Relaxed surfaces of HfV3O9 (Cc)

Miller indices refer to the conventional cell with roughly a = 14.9 Å, b = 7.2 Å, c = 10.7 Å, beta = 126.7°. A slab's termination, or an adsorbate's site, needn't be the most stable one. Unless it was free, the lattice is the bulk crystal's, which may come from another functional.

A (010) slab (6 Hf, 54 O and 18 V atoms, net moment 6 μB), relaxed in r2SCAN+U with the first 30 atoms held:
78
Lattice="10.4517 0 0 1.7765 11.6956 0 0 0 25.6335" pbc="T T F"
O 6.849 2.344 9.39
Hf 0 -0.001 9.757
Hf 0.888 5.847 9.852
O 7.737 8.192 10.219
O 5.342 9.639 10.366
O 8.58 0.302 10.545
O 2.761 5.505 10.72
O 2.04 9.937 10.826
V 7.436 1.501 10.923
V 3.888 4.263 10.868
O 11.134 7.544 11
O 0.889 1.064 11.274
V 6.576 8.821 11.297
O 10.428 4.727 11.374
O 3.126 2.884 11.526
O 8.351 2.884 11.659
O 5.202 4.727 11.811
O 6.115 1.064 11.911
V 1.35 8.821 11.888
O 5.908 7.544 12.185
V 2.21 1.501 12.262
V 9.114 4.263 12.317
O 7.266 9.937 12.36
O 7.986 5.505 12.466
O 3.354 0.302 12.64
O 10.568 9.639 12.82
O 2.511 8.192 12.966
Hf 6.114 5.847 13.333
Hf 5.226 -0.001 13.429
O 1.623 2.344 13.796
O 3.545 6.278 6.34
O 0.519 3.038 6.404
O 8.234 11.655 6.618
Hf 4.609 1.012 6.886
O 5.6 2.637 6.98
O 2.907 1.868 7.152
V 9.516 10.716 7.318
V 1.345 2.748 7.719
V 3.484 7.132 7.673
O 7.308 7.234 7.664
O 4.652 8.627 7.802
O 9.22 9.084 7.837
O 7.008 4.749 8.14
O 6.017 11.162 8.114
O 10.898 11.29 8.063
V 6.055 3.53 8.441
O 2.022 7.036 8.59
V 8.473 7.652 8.635
O 0.48 1.566 8.652
O 1.354 4.198 8.707
V 4.849 10.044 8.722
O 3.384 10.786 8.741
O 9.582 6.39 8.903
O 4.523 3.986 9.243
O 9.751 3.987 13.942
O 4.356 6.391 14.283
O 8.616 10.798 14.44
O 5.704 1.568 14.533
O 6.581 4.198 14.478
V 10.081 10.052 14.462
O 7.248 7.034 14.595
V 3.247 7.652 14.55
V 0.833 3.534 14.742
O 1.791 4.751 15.036
O 11.256 11.172 15.054
O 5.676 11.287 15.124
O 3.994 9.084 15.347
O 9.88 8.644 15.394
V 6.573 2.749 15.465
O 2.083 7.235 15.524
V 8.703 7.151 15.523
V 4.291 10.717 15.867
O 8.136 1.87 16.03
O 10.83 2.644 16.206
Hf 9.841 1.018 16.29
O 3.01 11.657 16.568
O 5.749 3.039 16.781
O 8.786 6.258 16.829
